Relaxed structures from a DFT study of these cases:
- the reaction Mo(C6H6)2 → Mo(C6H6)* + C6H6 on amorphous Al2O3 with 7.2 OH per nm²
- Mo(C6H6)2 adsorbed on amorphous Al2O3 with 7.2 OH per nm²

They can include metastable forms and reference structures, such as a clean host or a free molecule. Learned potentials proposed many of the starting structures, and made any amorphous part.

A slab (Al36C12H26MoO61), relaxed in r2SCAN+rVV10 with the first 52 atoms held:
136
Lattice="10.3634 0 0 -0.0736 10.699 0 0 0 32.5" pbc="T T F"
H 0.559 4.656 6
H 9.607 0.713 6.198
H 5.632 10.403 6.731
O 0.467 5.129 6.828
O 9.748 10.666 6.761
H 9.216 6.821 7.071
O 5.081 10.394 7.52
H 5.85 3.325 7.611
H 1.074 0.032 7.696
O 8.667 6.339 7.703
O 9.895 2.857 7.856
O 7.309 9.059 7.923
O 7.394 1.112 8.008
O 5.21 2.731 8.013
O 2.407 3.369 8.13
Al 9.449 4.684 8.081
Al 1.776 5.05 8.104
O 2.843 6.349 8.106
Al 8.641 10.293 8.097
O 1.708 0.529 8.281
Al 1.059 2.227 8.485
Al 5.694 1.061 8.626
O 7.882 4.029 8.639
O 9.609 8.793 8.656
Al 8.473 2.212 8.85
Al 5.698 9.097 8.78
Al 8.071 7.672 8.858
O 3.776 9.044 9.201
Al 3.864 3.176 9.336
O 0.419 4.942 9.326
O 9.387 0.712 9.424
Al 3.141 7.388 9.432
O 4.031 1.361 9.509
O 6.329 7.542 9.528
Al 2.936 10.63 9.5
O 5.972 10.427 9.972
Al 6.879 4.149 10.114
O 0.801 2.328 10.245
O 5.134 4.168 10.174
Al 10.305 8.272 10.16
O 1.593 7.613 10.329
O 9.011 7.104 10.36
O 7.605 2.534 10.503
O 2.728 4.054 10.619
Al 0.226 0.58 10.739
O 4.096 6.629 10.674
Al 0.954 4.024 10.782
O 1.936 10.629 10.955
O 7.274 5.504 11.122
Al 5.875 6.843 11.183
O 9.971 9.604 11.252
Al 4.009 4.947 11.604
Al 5.886 10.119 11.642
Al 8.894 5.935 11.702
O 10.052 4.543 11.951
Al 8.014 1.815 12.087
Al 1.984 7.265 12.082
O 9.743 1.328 12.209
O 6.372 8.448 12.195
O 4.386 10.523 12.505
O 6.889 0.55 12.575
O 2.473 5.647 12.564
O 5.232 5.974 12.622
O 0.258 7.409 12.652
Al 2.549 10.391 12.688
O 4.513 3.572 12.767
Al 10.092 9.114 12.897
O 2.725 8.53 13.069
O 7.638 3.128 13.177
O 2.309 1.418 13.332
O 8.605 5.917 13.514
O 0.871 10.221 13.534
Al 0.387 1.199 13.712
Al 3.498 2.582 13.825
Al 6.014 3.333 13.779
Al 9.656 4.346 13.806
Al 7.061 8.504 13.878
Al 5.347 0.226 14.046
O 8.812 8.602 13.96
O 0.301 2.91 14.333
Al 2.26 5.349 14.303
Al 5.124 6.142 14.326
O 5.078 1.906 14.475
O 0.541 5.502 14.53
Al 9.946 7.025 14.456
H 1.241 3.246 14.64
O 2.624 3.734 14.795
O 6.484 7.143 14.812
O 6.625 9.993 14.791
O 9.391 0.921 14.923
O 6.039 4.713 14.916
O 3.482 6.56 14.88
Al 2.837 8.329 14.943
O 3.896 9.961 14.919
Al 7.636 5.619 15.1
O 0.963 8.04 15.165
O 8.649 4.125 15.348
Al 8.038 10.66 15.674
Al 9.162 2.504 15.884
O 8.851 6.726 15.947
H 3.927 10.084 15.883
H 0.761 8.455 16.012
O 7.639 1.551 16.416
H 8.572 7.574 16.351
O 2.977 8.585 16.706
H 2.903 1.531 16.781
O 8.519 9.404 16.779
H 3.874 3.819 16.954
H 6.99 1.768 17.098
O 10.172 2.481 17.281
H 0.554 3.079 17.348
H 2.827 7.83 17.275
C 3.786 1.698 17.392
C 4.324 3.005 17.509
H 8.919 9.66 17.611
H 3.873 10.319 18.019
C 4.377 0.614 18.095
C 5.445 3.237 18.344
H 5.849 4.239 18.445
C 5.499 0.847 18.934
C 6.033 2.16 19.067
H 5.943 0.025 19.485
H 0.787 1.859 19.463
Mo 3.828 2.232 19.586
H 1.5 4.239 19.585
H 6.886 2.339 19.711
C 1.604 2.14 20.118
C 2.018 3.493 20.178
H 1.994 0.122 20.819
C 2.289 1.163 20.881
C 3.108 3.872 21.001
H 3.428 4.907 21.036
C 3.375 1.54 21.712
C 3.782 2.896 21.774
H 3.901 0.79 22.29
H 4.614 3.183 22.405

A slab (Al36C12H26MoO61), relaxed in r2SCAN+rVV10 with the first 52 atoms held:
136
Lattice="10.3634 0 0 -0.0736 10.699 0 0 0 32.5" pbc="T T F"
H 0.559 4.656 6
H 9.607 0.713 6.198
H 5.632 10.403 6.731
O 0.467 5.129 6.828
O 9.748 10.666 6.761
H 9.216 6.821 7.071
O 5.081 10.394 7.52
H 5.85 3.325 7.611
H 1.074 0.032 7.696
O 8.667 6.339 7.703
O 9.895 2.857 7.856
O 7.309 9.059 7.923
O 7.394 1.112 8.008
O 5.21 2.731 8.013
O 2.407 3.369 8.13
Al 9.449 4.684 8.081
Al 1.776 5.05 8.104
O 2.843 6.349 8.106
Al 8.641 10.293 8.097
O 1.708 0.529 8.281
Al 1.059 2.227 8.485
Al 5.694 1.061 8.626
O 7.882 4.029 8.639
O 9.609 8.793 8.656
Al 8.473 2.212 8.85
Al 5.698 9.097 8.78
Al 8.071 7.672 8.858
O 3.776 9.044 9.201
Al 3.864 3.176 9.336
O 0.419 4.942 9.326
O 9.387 0.712 9.424
Al 3.141 7.388 9.432
O 4.031 1.361 9.509
O 6.329 7.542 9.528
Al 2.936 10.63 9.5
O 5.972 10.427 9.972
Al 6.879 4.149 10.114
O 0.801 2.328 10.245
O 5.134 4.168 10.174
Al 10.305 8.272 10.16
O 1.593 7.613 10.329
O 9.011 7.104 10.36
O 7.605 2.534 10.503
O 2.728 4.054 10.619
Al 0.226 0.58 10.739
O 4.096 6.629 10.674
Al 0.954 4.024 10.782
O 1.936 10.629 10.955
O 7.274 5.504 11.122
Al 5.875 6.843 11.183
O 9.971 9.604 11.252
Al 4.009 4.947 11.604
Al 5.895 10.125 11.647
Al 8.888 5.927 11.697
O 10.056 4.547 11.951
Al 8.02 1.815 12.084
Al 1.991 7.27 12.087
O 9.752 1.326 12.215
O 6.37 8.443 12.185
O 4.391 10.521 12.517
O 6.921 0.538 12.563
O 2.479 5.652 12.571
O 5.236 5.965 12.616
O 0.276 7.444 12.681
Al 2.547 10.393 12.694
O 4.523 3.559 12.76
Al 10.082 9.138 12.896
O 2.734 8.536 13.072
O 7.628 3.117 13.173
O 2.309 1.421 13.327
O 8.618 5.936 13.504
O 0.872 10.222 13.555
Al 0.394 1.211 13.721
Al 3.491 2.594 13.817
Al 6.014 3.319 13.785
Al 9.681 4.362 13.813
Al 7.06 8.501 13.861
O 8.81 8.636 13.967
Al 5.294 0.209 14.078
O 0.314 2.919 14.337
Al 2.272 5.356 14.319
Al 5.137 6.128 14.319
O 5.054 1.898 14.501
O 0.551 5.511 14.527
Al 9.968 7.041 14.454
H 1.242 3.255 14.67
O 2.645 3.744 14.795
O 6.495 7.138 14.795
O 6.587 9.978 14.77
O 9.401 0.939 14.948
O 6.049 4.707 14.916
O 3.508 6.572 14.868
Al 2.848 8.326 14.937
O 3.82 9.976 14.948
Al 7.648 5.629 15.089
O 1.011 8.015 15.221
O 8.645 4.138 15.323
Al 8.018 10.659 15.623
Al 9.134 2.531 15.894
O 8.864 6.747 15.931
H 3.755 10.242 15.899
H 2.482 1.303 16.201
H 0.973 7.955 16.187
O 7.55 1.563 16.314
H 8.585 7.599 16.33
H 0.731 10.162 16.401
O 8.448 9.408 16.744
O 3.003 8.352 16.766
H 6.895 1.775 16.979
H 3.668 7.71 17.076
C 2.267 0.852 17.163
O 10.016 2.724 17.338
C 1.153 10.593 17.302
H 6.387 7.784 17.357
H 8.797 9.656 17.602
H 5.978 10.228 17.574
H 0.195 2.035 17.72
C 5.621 8.134 18.039
C 5.401 9.558 18.202
C 2.899 1.36 18.349
H 3.639 2.147 18.269
Mo 3.04 9.862 18.363
H 0.106 9.209 18.648
C 0.829 10.011 18.558
H 4.91 6.224 18.717
C 4.824 7.304 18.757
C 4.988 10.05 19.483
C 2.41 0.952 19.616
C 3.852 7.935 19.637
C 1.451 10.555 19.732
H 5.363 0.318 19.871
H 3.118 7.31 20.134
C 4.172 9.184 20.232
H 2.914 1.309 20.509
H 1.19 10.167 20.709
H 3.779 9.485 21.196

A slab (Al36C12H26MoO61), relaxed in r2SCAN+rVV10 with the first 52 atoms held:
136
Lattice="10.3634 0 0 -0.0736 10.699 0 0 0 32.5" pbc="T T F"
H 0.559 4.656 6
H 9.607 0.713 6.198
H 5.632 10.403 6.731
O 0.467 5.129 6.828
O 9.748 10.666 6.761
H 9.216 6.821 7.071
O 5.081 10.394 7.52
H 5.85 3.325 7.611
H 1.074 0.032 7.696
O 8.667 6.339 7.703
O 9.895 2.857 7.856
O 7.309 9.059 7.923
O 7.394 1.112 8.008
O 5.21 2.731 8.013
O 2.407 3.369 8.13
Al 9.449 4.684 8.081
Al 1.776 5.05 8.104
O 2.843 6.349 8.106
Al 8.641 10.293 8.097
O 1.708 0.529 8.281
Al 1.059 2.227 8.485
Al 5.694 1.061 8.626
O 7.882 4.029 8.639
O 9.609 8.793 8.656
Al 8.473 2.212 8.85
Al 5.698 9.097 8.78
Al 8.071 7.672 8.858
O 3.776 9.044 9.201
Al 3.864 3.176 9.336
O 0.419 4.942 9.326
O 9.387 0.712 9.424
Al 3.141 7.388 9.432
O 4.031 1.361 9.509
O 6.329 7.542 9.528
Al 2.936 10.63 9.5
O 5.972 10.427 9.972
Al 6.879 4.149 10.114
O 0.801 2.328 10.245
O 5.134 4.168 10.174
Al 10.305 8.272 10.16
O 1.593 7.613 10.329
O 9.011 7.104 10.36
O 7.605 2.534 10.503
O 2.728 4.054 10.619
Al 0.226 0.58 10.739
O 4.096 6.629 10.674
Al 0.954 4.024 10.782
O 1.936 10.629 10.955
O 7.274 5.504 11.122
Al 5.875 6.843 11.183
O 9.971 9.604 11.252
Al 4.009 4.947 11.604
Al 5.889 10.121 11.643
Al 8.893 5.932 11.701
O 10.054 4.547 11.951
Al 8.019 1.815 12.085
Al 1.988 7.267 12.086
O 9.744 1.325 12.21
O 6.374 8.447 12.193
O 4.389 10.525 12.506
O 6.893 0.553 12.574
O 2.476 5.649 12.57
O 5.233 5.973 12.622
O 4.52 3.564 12.748
O 0.265 7.42 12.665
Al 2.55 10.394 12.69
Al 10.092 9.122 12.899
O 2.73 8.534 13.072
O 7.645 3.128 13.172
O 2.31 1.423 13.318
O 8.612 5.921 13.514
O 0.872 10.226 13.538
Al 0.393 1.207 13.713
Al 3.496 2.588 13.809
Al 6.018 3.337 13.755
Al 9.667 4.349 13.81
Al 7.061 8.503 13.875
Al 5.34 0.23 14.048
O 8.812 8.618 13.966
O 0.313 2.917 14.317
Al 2.268 5.349 14.314
Al 5.125 6.14 14.327
O 5.077 1.915 14.472
O 0.547 5.505 14.537
Al 9.959 7.031 14.463
H 1.244 3.246 14.643
O 2.647 3.737 14.792
O 6.486 7.143 14.81
O 6.616 9.99 14.788
O 9.393 0.936 14.931
O 6.048 4.71 14.9
O 3.488 6.567 14.879
Al 2.843 8.334 14.944
O 3.872 9.999 14.92
Al 7.639 5.623 15.094
O 0.976 8.045 15.182
O 8.647 4.123 15.351
Al 8.048 10.648 15.657
Al 9.132 2.5 15.901
O 8.853 6.728 15.943
H 3.879 10.102 15.888
H 0.794 8.406 16.058
H 8.573 7.58 16.34
O 7.61 1.525 16.418
H 4.963 2.944 16.501
O 3.024 8.583 16.706
O 8.535 9.378 16.744
H 6.991 1.682 17.154
O 10.155 2.509 17.285
H 3.028 7.805 17.263
H 2.752 2.376 17.512
C 4.783 3.15 17.545
H 0.245 3.318 17.52
H 6.027 10.073 17.632
H 8.759 9.582 17.653
H 6.763 3.984 17.892
C 3.531 2.825 18.117
C 5.803 3.736 18.336
H 3.768 9.803 18.613
C 5.835 10.445 18.634
H 7.925 0.526 18.952
C 4.551 10.264 19.203
C 6.943 0.365 19.385
Mo 5.15 1.79 19.369
C 3.295 3.098 19.487
C 5.57 4.005 19.706
H 2.342 2.837 19.932
C 4.312 3.69 20.278
H 6.348 4.449 20.315
C 4.379 0 20.528
C 6.695 0.796 20.71
H 3.318 10.582 20.959
C 5.412 0.612 21.282
H 7.483 1.272 21.281
H 4.135 3.882 21.33
H 5.215 0.956 22.29

A slab (Al36C12H26MoO61), relaxed in r2SCAN+rVV10 with the first 52 atoms held:
136
Lattice="10.3634 0 0 -0.0736 10.699 0 0 0 32.5" pbc="T T F"
H 0.559 4.656 6
H 9.607 0.713 6.198
H 5.632 10.403 6.731
O 0.467 5.129 6.828
O 9.748 10.666 6.761
H 9.216 6.821 7.071
O 5.081 10.394 7.52
H 5.85 3.325 7.611
H 1.074 0.032 7.696
O 8.667 6.339 7.703
O 9.895 2.857 7.856
O 7.309 9.059 7.923
O 7.394 1.112 8.008
O 5.21 2.731 8.013
O 2.407 3.369 8.13
Al 9.449 4.684 8.081
Al 1.776 5.05 8.104
O 2.843 6.349 8.106
Al 8.641 10.293 8.097
O 1.708 0.529 8.281
Al 1.059 2.227 8.485
Al 5.694 1.061 8.626
O 7.882 4.029 8.639
O 9.609 8.793 8.656
Al 8.473 2.212 8.85
Al 5.698 9.097 8.78
Al 8.071 7.672 8.858
O 3.776 9.044 9.201
Al 3.864 3.176 9.336
O 0.419 4.942 9.326
O 9.387 0.712 9.424
Al 3.141 7.388 9.432
O 4.031 1.361 9.509
O 6.329 7.542 9.528
Al 2.936 10.63 9.5
O 5.972 10.427 9.972
Al 6.879 4.149 10.114
O 0.801 2.328 10.245
O 5.134 4.168 10.174
Al 10.305 8.272 10.16
O 1.593 7.613 10.329
O 9.011 7.104 10.36
O 7.605 2.534 10.503
O 2.728 4.054 10.619
Al 0.226 0.58 10.739
O 4.096 6.629 10.674
Al 0.954 4.024 10.782
O 1.936 10.629 10.955
O 7.274 5.504 11.122
Al 5.875 6.843 11.183
O 9.971 9.604 11.252
Al 4.009 4.947 11.604
Al 5.895 10.126 11.647
Al 8.888 5.926 11.697
O 10.057 4.548 11.952
Al 8.02 1.816 12.085
Al 1.991 7.27 12.087
O 9.751 1.326 12.215
O 6.37 8.443 12.184
O 4.39 10.522 12.517
O 6.92 0.539 12.564
O 2.478 5.652 12.571
O 5.237 5.965 12.615
O 0.278 7.445 12.682
Al 2.546 10.393 12.694
O 4.523 3.56 12.761
Al 10.082 9.139 12.896
O 2.735 8.536 13.073
O 7.628 3.118 13.175
O 2.308 1.421 13.327
O 8.62 5.936 13.505
O 0.872 10.222 13.555
Al 0.393 1.211 13.72
Al 3.491 2.593 13.817
Al 6.014 3.319 13.786
Al 9.683 4.363 13.814
Al 7.06 8.501 13.86
O 8.809 8.636 13.964
Al 5.292 0.209 14.078
O 0.313 2.919 14.337
Al 2.272 5.356 14.319
Al 5.139 6.127 14.318
O 5.053 1.898 14.501
O 0.552 5.513 14.53
Al 9.969 7.043 14.453
H 1.242 3.254 14.671
O 2.644 3.743 14.795
O 6.494 7.138 14.795
O 6.584 9.977 14.77
O 9.397 0.939 14.944
O 6.051 4.707 14.916
O 3.51 6.569 14.866
Al 2.851 8.324 14.936
O 3.817 9.978 14.95
Al 7.65 5.631 15.091
O 1.014 8.015 15.223
O 8.649 4.141 15.328
Al 8.014 10.662 15.621
Al 9.134 2.528 15.893
O 8.862 6.757 15.929
H 3.757 10.241 15.901
H 2.512 1.316 16.247
H 0.978 7.95 16.189
O 7.545 1.567 16.307
H 8.583 7.609 16.327
H 0.76 10.165 16.382
O 8.442 9.415 16.746
O 3.016 8.342 16.763
H 6.89 1.78 16.972
H 3.682 7.699 17.068
C 2.281 0.844 17.195
O 10.018 2.698 17.337
C 1.167 10.58 17.299
H 6.401 7.776 17.372
H 8.825 9.667 17.589
H 5.987 10.216 17.615
H 0.195 2.004 17.715
C 5.628 8.117 18.051
C 5.405 9.538 18.229
C 2.888 1.331 18.403
H 3.626 2.123 18.353
Mo 3.037 9.833 18.374
C 0.823 9.973 18.537
H 0.102 9.167 18.599
H 4.915 6.197 18.699
C 4.826 7.277 18.752
C 4.978 10.014 19.511
C 3.845 7.895 19.632
C 2.382 0.894 19.654
C 1.426 10.491 19.732
H 5.345 0.279 19.913
H 3.109 7.262 20.115
C 4.158 9.137 20.243
H 2.87 1.235 20.562
H 1.153 10.079 20.696
H 3.755 9.426 21.207

A slab (Al36C12H26MoO61), relaxed in r2SCAN+rVV10 with the first 52 atoms held:
136
Lattice="10.3634 0 0 -0.0736 10.699 0 0 0 32.5" pbc="T T F"
H 0.559 4.656 6
H 9.607 0.713 6.198
H 5.632 10.403 6.731
O 0.467 5.129 6.828
O 9.748 10.666 6.761
H 9.216 6.821 7.071
O 5.081 10.394 7.52
H 5.85 3.325 7.611
H 1.074 0.032 7.696
O 8.667 6.339 7.703
O 9.895 2.857 7.856
O 7.309 9.059 7.923
O 7.394 1.112 8.008
O 5.21 2.731 8.013
O 2.407 3.369 8.13
Al 9.449 4.684 8.081
Al 1.776 5.05 8.104
O 2.843 6.349 8.106
Al 8.641 10.293 8.097
O 1.708 0.529 8.281
Al 1.059 2.227 8.485
Al 5.694 1.061 8.626
O 7.882 4.029 8.639
O 9.609 8.793 8.656
Al 8.473 2.212 8.85
Al 5.698 9.097 8.78
Al 8.071 7.672 8.858
O 3.776 9.044 9.201
Al 3.864 3.176 9.336
O 0.419 4.942 9.326
O 9.387 0.712 9.424
Al 3.141 7.388 9.432
O 4.031 1.361 9.509
O 6.329 7.542 9.528
Al 2.936 10.63 9.5
O 5.972 10.427 9.972
Al 6.879 4.149 10.114
O 0.801 2.328 10.245
O 5.134 4.168 10.174
Al 10.305 8.272 10.16
O 1.593 7.613 10.329
O 9.011 7.104 10.36
O 7.605 2.534 10.503
O 2.728 4.054 10.619
Al 0.226 0.58 10.739
O 4.096 6.629 10.674
Al 0.954 4.024 10.782
O 1.936 10.629 10.955
O 7.274 5.504 11.122
Al 5.875 6.843 11.183
O 9.971 9.604 11.252
Al 4.009 4.947 11.604
Al 5.887 10.12 11.642
Al 8.894 5.935 11.702
O 10.051 4.544 11.951
Al 8.015 1.816 12.087
Al 1.984 7.266 12.082
O 9.742 1.327 12.209
O 6.372 8.448 12.195
O 4.387 10.524 12.505
O 6.89 0.551 12.575
O 2.473 5.648 12.564
O 5.232 5.974 12.622
O 0.259 7.411 12.653
Al 2.549 10.392 12.689
O 4.513 3.572 12.768
Al 10.092 9.115 12.897
O 2.725 8.53 13.069
O 7.639 3.128 13.177
O 2.309 1.419 13.332
O 8.605 5.918 13.514
O 0.872 10.221 13.535
Al 0.387 1.2 13.713
Al 3.498 2.582 13.825
Al 6.015 3.333 13.779
Al 9.657 4.346 13.805
Al 7.061 8.505 13.878
Al 5.346 0.227 14.046
O 8.813 8.604 13.96
O 0.301 2.911 14.33
Al 2.26 5.349 14.303
Al 5.125 6.142 14.326
O 5.079 1.908 14.477
O 0.541 5.503 14.53
Al 9.947 7.027 14.456
H 1.24 3.246 14.638
O 2.624 3.734 14.794
O 6.485 7.144 14.812
O 6.625 9.994 14.791
O 9.389 0.923 14.924
O 6.041 4.714 14.916
O 3.482 6.56 14.878
Al 2.839 8.329 14.942
O 3.891 9.968 14.919
Al 7.637 5.62 15.1
O 0.965 8.042 15.167
O 8.649 4.125 15.349
Al 8.037 10.66 15.675
Al 9.162 2.505 15.886
O 8.852 6.729 15.946
H 3.917 10.092 15.883
H 0.758 8.458 16.012
H 8.573 7.577 16.349
O 7.639 1.55 16.422
O 2.991 8.58 16.704
H 2.838 1.576 16.807
O 8.518 9.401 16.778
H 3.868 3.842 16.94
H 6.987 1.769 17.099
O 10.18 2.489 17.276
H 0.541 3.111 17.348
H 2.84 7.824 17.273
C 3.73 1.73 17.408
C 4.301 3.025 17.503
H 8.893 9.654 17.622
C 4.298 0.642 18.124
H 3.774 10.355 18.06
C 5.434 3.24 18.327
H 5.862 4.233 18.414
C 5.432 0.858 18.952
C 5.999 2.159 19.062
H 5.859 0.033 19.51
H 0.755 2.025 19.51
Mo 3.804 2.299 19.595
H 1.548 4.387 19.585
H 6.86 2.327 19.699
C 1.585 2.294 20.155
C 2.046 3.633 20.184
H 1.902 0.282 20.904
C 2.242 1.31 20.933
C 3.157 3.989 20.989
H 3.51 5.013 21.005
C 3.354 1.663 21.739
C 3.809 3.003 21.769
H 3.861 0.905 22.324
H 4.662 3.273 22.38

A slab (Al36C12H26MoO61), relaxed in r2SCAN+rVV10 with the first 52 atoms held:
136
Lattice="10.3634 0 0 -0.0736 10.699 0 0 0 32.5" pbc="T T F"
H 0.559 4.656 6
H 9.607 0.713 6.198
H 5.632 10.403 6.731
O 0.467 5.129 6.828
O 9.748 10.666 6.761
H 9.216 6.821 7.071
O 5.081 10.394 7.52
H 5.85 3.325 7.611
H 1.074 0.032 7.696
O 8.667 6.339 7.703
O 9.895 2.857 7.856
O 7.309 9.059 7.923
O 7.394 1.112 8.008
O 5.21 2.731 8.013
O 2.407 3.369 8.13
Al 9.449 4.684 8.081
Al 1.776 5.05 8.104
O 2.843 6.349 8.106
Al 8.641 10.293 8.097
O 1.708 0.529 8.281
Al 1.059 2.227 8.485
Al 5.694 1.061 8.626
O 7.882 4.029 8.639
O 9.609 8.793 8.656
Al 8.473 2.212 8.85
Al 5.698 9.097 8.78
Al 8.071 7.672 8.858
O 3.776 9.044 9.201
Al 3.864 3.176 9.336
O 0.419 4.942 9.326
O 9.387 0.712 9.424
Al 3.141 7.388 9.432
O 4.031 1.361 9.509
O 6.329 7.542 9.528
Al 2.936 10.63 9.5
O 5.972 10.427 9.972
Al 6.879 4.149 10.114
O 0.801 2.328 10.245
O 5.134 4.168 10.174
Al 10.305 8.272 10.16
O 1.593 7.613 10.329
O 9.011 7.104 10.36
O 7.605 2.534 10.503
O 2.728 4.054 10.619
Al 0.226 0.58 10.739
O 4.096 6.629 10.674
Al 0.954 4.024 10.782
O 1.936 10.629 10.955
O 7.274 5.504 11.122
Al 5.875 6.843 11.183
O 9.971 9.604 11.252
Al 4.009 4.947 11.604
Al 5.879 10.118 11.641
Al 8.894 5.928 11.706
O 10.067 4.551 11.958
Al 8.006 1.815 12.092
Al 1.989 7.279 12.079
O 9.729 1.317 12.202
O 6.368 8.45 12.196
O 4.38 10.535 12.502
O 6.874 0.55 12.582
O 2.475 5.654 12.56
O 5.234 5.976 12.619
O 0.279 7.431 12.667
Al 2.544 10.396 12.687
O 4.491 3.606 12.809
Al 10.095 9.135 12.901
O 2.746 8.528 13.073
O 7.61 3.122 13.175
O 2.301 1.434 13.305
O 8.623 5.924 13.515
O 0.885 10.236 13.526
Al 0.366 1.22 13.72
Al 3.507 2.547 13.794
Al 6.015 3.339 13.808
Al 9.694 4.34 13.832
Al 7.07 8.513 13.877
Al 5.358 0.228 14.039
O 8.819 8.604 13.954
Al 2.253 5.391 14.287
Al 5.143 6.149 14.322
O 0.232 2.888 14.369
O 5.064 1.908 14.478
Al 9.95 7.045 14.455
O 0.555 5.521 14.552
H 1.573 3.328 14.767
O 2.556 3.708 14.779
O 6.496 7.15 14.808
O 6.618 9.99 14.795
O 9.405 0.844 14.933
O 6.038 4.723 14.931
O 3.495 6.541 14.884
Al 2.852 8.34 14.942
O 3.886 9.982 14.916
Al 7.653 5.626 15.105
O 0.987 8.05 15.175
O 8.65 4.151 15.358
Al 8.018 10.672 15.699
Al 9.234 2.506 15.802
O 8.859 6.756 15.946
H 3.93 10.104 15.879
H 0.828 8.367 16.072
O 7.636 1.602 16.341
H 8.564 7.601 16.346
O 3.028 8.551 16.707
H 2.771 1.614 16.817
O 8.421 9.412 16.831
H 7.014 1.855 17.034
H 3.757 3.906 17.032
O 10.172 2.458 17.26
H 3.005 7.769 17.258
C 3.681 1.764 17.392
H 0.459 3.144 17.412
C 4.225 3.068 17.533
H 8.925 9.651 17.61
C 4.297 0.662 18.043
H 3.79 10.368 17.959
C 5.376 3.274 18.335
H 5.782 4.272 18.453
C 5.445 0.87 18.852
C 5.984 2.177 19.006
H 5.906 0.031 19.362
H 0.752 1.985 19.488
Mo 3.795 2.235 19.592
H 6.856 2.338 19.629
H 1.556 4.331 19.767
C 1.584 2.196 20.153
C 2.051 3.526 20.298
H 1.892 0.125 20.723
C 2.236 1.145 20.844
C 3.167 3.805 21.125
H 3.525 4.823 21.229
C 3.35 1.422 21.675
C 3.816 2.752 21.815
H 3.852 0.614 22.194
H 4.677 2.961 22.44

A slab (Al36H14O61), relaxed in r2SCAN+rVV10 with the first 52 atoms held:
111
Lattice="10.3634 0 0 -0.0736 10.699 0 0 0 32.5" pbc="T T F"
H 0.559 4.656 6
H 9.607 0.713 6.198
H 5.632 10.403 6.731
O 0.467 5.129 6.828
O 9.748 10.666 6.761
H 9.216 6.821 7.071
O 5.081 10.394 7.52
H 5.85 3.325 7.611
H 1.074 0.032 7.696
O 8.667 6.339 7.703
O 9.895 2.857 7.856
O 7.309 9.059 7.923
O 7.394 1.112 8.008
O 5.21 2.731 8.013
O 2.407 3.369 8.13
Al 9.449 4.684 8.081
Al 1.776 5.05 8.104
O 2.843 6.349 8.106
Al 8.641 10.293 8.097
O 1.708 0.529 8.281
Al 1.059 2.227 8.485
Al 5.694 1.061 8.626
O 7.882 4.029 8.639
O 9.609 8.793 8.656
Al 8.473 2.212 8.85
Al 5.698 9.097 8.78
Al 8.071 7.672 8.858
O 3.776 9.044 9.201
Al 3.864 3.176 9.336
O 0.419 4.942 9.326
O 9.387 0.712 9.424
Al 3.141 7.388 9.432
O 4.031 1.361 9.509
O 6.329 7.542 9.528
Al 2.936 10.63 9.5
O 5.972 10.427 9.972
Al 6.879 4.149 10.114
O 0.801 2.328 10.245
O 5.134 4.168 10.174
Al 10.305 8.272 10.16
O 1.593 7.613 10.329
O 9.011 7.104 10.36
O 7.605 2.534 10.503
O 2.728 4.054 10.619
Al 0.226 0.58 10.739
O 4.096 6.629 10.674
Al 0.954 4.024 10.782
O 1.936 10.629 10.955
O 7.274 5.504 11.122
Al 5.875 6.843 11.183
O 9.971 9.604 11.252
Al 4.009 4.947 11.604
Al 5.89 10.12 11.64
Al 8.891 5.933 11.7
O 10.055 4.548 11.951
Al 8.016 1.819 12.087
Al 1.987 7.267 12.086
O 9.744 1.327 12.215
O 6.377 8.449 12.191
O 4.391 10.535 12.496
O 6.889 0.554 12.575
O 2.479 5.651 12.572
O 5.235 5.971 12.622
O 0.264 7.425 12.664
Al 2.556 10.396 12.687
O 4.517 3.564 12.762
Al 10.096 9.127 12.899
O 2.734 8.535 13.064
O 7.631 3.126 13.173
O 2.316 1.426 13.325
O 8.613 5.931 13.51
O 0.882 10.228 13.53
Al 0.41 1.21 13.71
Al 3.498 2.591 13.832
Al 6.013 3.34 13.774
Al 9.68 4.365 13.81
Al 7.064 8.506 13.873
Al 5.352 0.239 14.034
O 8.816 8.637 13.974
O 0.311 2.92 14.331
Al 2.27 5.355 14.319
Al 5.127 6.144 14.327
O 5.08 1.915 14.499
O 0.551 5.517 14.527
Al 9.961 7.038 14.462
H 1.245 3.255 14.667
O 2.636 3.741 14.796
O 6.49 7.146 14.806
O 6.624 9.997 14.781
O 6.047 4.716 14.916
O 3.492 6.574 14.881
Al 2.846 8.339 14.936
O 3.894 9.989 14.902
O 9.436 0.918 14.951
Al 7.644 5.625 15.093
O 0.978 8.049 15.176
O 8.654 4.13 15.336
Al 8.061 10.644 15.639
Al 9.187 2.521 15.873
O 8.854 6.737 15.937
H 3.904 10.064 15.873
H 0.796 8.422 16.047
H 8.573 7.582 16.344
O 7.627 1.545 16.364
O 3.016 8.63 16.689
O 8.531 9.402 16.765
H 6.884 1.814 16.903
O 10.17 2.673 17.266
H 2.938 7.893 17.295
H 0.205 1.931 17.715
H 8.663 9.604 17.691
